Relaxed structures: P4/nmm CaHI(001) on R-3m NaTmS2(10-14)

2 cells of CaHI(001) on 1 of NaTmS2(10-14), with [100] along [1-210]; the film is strained by −1.0% and −2.9% in the plane and +3.3% along its normal. The learned potential PET-MAD placed the film on the substrate, for up to three pairs of terminations. DFT then relaxed up to 6 Å on each side of the interface, with the rest of the substrate held and the rest of the film rigid, and the same atoms of each slab alone.

The interface (12 Ca, 12 H, 12 I, 7 Na, 14 S and 7 Tm atoms), relaxed in r2SCAN+rVV10:
64
Lattice="3.896 0 0 0 7.9459 0 0 0 57.6" pbc="T T F"
S 1.951 6.443 6.808
Na 0.003 4.378 6.938
S 1.949 2.208 7.019
Tm 0.001 0.276 7.106
Na 1.947 6.289 9.747
S 0 0.431 9.755
Tm 1.948 2.361 9.753
S 3.895 4.237 9.846
S 1.948 2.413 12.522
Na 0 0.305 12.605
Tm 0 4.278 12.605
S 1.948 6.143 12.689
S 0 4.323 15.303
Na 1.948 2.215 15.387
Tm 1.948 6.188 15.387
S 0 0.107 15.47
S 1.948 6.233 18.084
Tm 0 0.152 18.168
Na 0 4.125 18.168
S 1.948 2.018 18.251
S 0.001 0.212 20.872
Tm 1.949 2.061 20.977
S 0.001 3.943 21.005
Na 1.949 6.063 21.001
Tm 0.001 4.077 23.621
S 1.949 2.179 23.683
Na 0.001 7.937 23.715
S 1.949 5.832 23.905
I 0.003 3.927 26.972
I 0.003 7.926 26.997
Ca 1.951 1.947 28.585
Ca 1.951 5.939 28.551
H 0.003 1.963 29.826
H 1.95 3.949 29.801
H 0.003 5.924 29.807
H 1.951 7.913 29.82
Ca 0.003 3.947 31.059
Ca 0.003 7.913 31.053
I 1.951 1.957 32.659
I 1.951 5.93 32.659
I 0.003 3.944 35.976
I 0.003 7.917 35.976
Ca 1.951 1.957 37.597
Ca 1.951 5.93 37.597
H 0.003 1.957 38.845
H 1.951 3.943 38.837
H 0.003 5.93 38.845
H 1.951 7.916 38.837
Ca 0.003 3.944 40.086
Ca 0.003 7.917 40.086
I 1.951 1.957 41.705
I 1.951 5.93 41.705
I 0.003 3.944 45.022
I 0.003 7.917 45.022
Ca 1.951 1.957 46.643
Ca 1.951 5.93 46.643
H 0.002 1.949 47.882
H 1.962 3.944 47.875
H 0.002 5.922 47.882
H 1.962 7.917 47.875
Ca 0.014 3.935 49.124
Ca 0.014 7.908 49.124
I 1.964 1.95 50.753
I 1.964 5.923 50.753

The strained slab of P4/nmm CaHI(001) alone (12 Ca, 12 H and 12 I atoms), relaxed in r2SCAN+rVV10:
36
Lattice="3.896 0 0 0 7.9459 0 0 0 38.4" pbc="T T F"
I 0.003 3.948 7.298
I 0.003 7.921 7.298
Ca 1.95 1.962 8.925
Ca 1.95 5.935 8.925
H 0 1.962 10.173
H 1.951 3.947 10.164
H 0 5.935 10.173
H 1.951 7.92 10.164
Ca 0.003 3.948 11.41
Ca 0.003 7.921 11.41
I 1.952 1.961 13.007
I 1.952 5.934 13.007
I 0.004 3.948 16.324
I 0.004 7.921 16.324
Ca 1.952 1.961 17.945
Ca 1.952 5.934 17.945
H 0.005 1.96 19.194
H 1.953 3.946 19.185
H 0.005 5.933 19.194
H 1.953 7.919 19.185
Ca 0.004 3.947 20.434
Ca 0.004 7.92 20.434
I 1.952 1.961 22.053
I 1.952 5.934 22.053
I 0.004 3.948 25.37
I 0.004 7.921 25.37
Ca 1.952 1.961 26.991
Ca 1.952 5.934 26.991
H 0.003 1.953 28.23
H 1.963 3.948 28.223
H 0.003 5.926 28.23
H 1.963 7.921 28.223
Ca 0.016 3.938 29.472
Ca 0.016 7.911 29.472
I 1.966 1.953 31.102
I 1.966 5.926 31.102
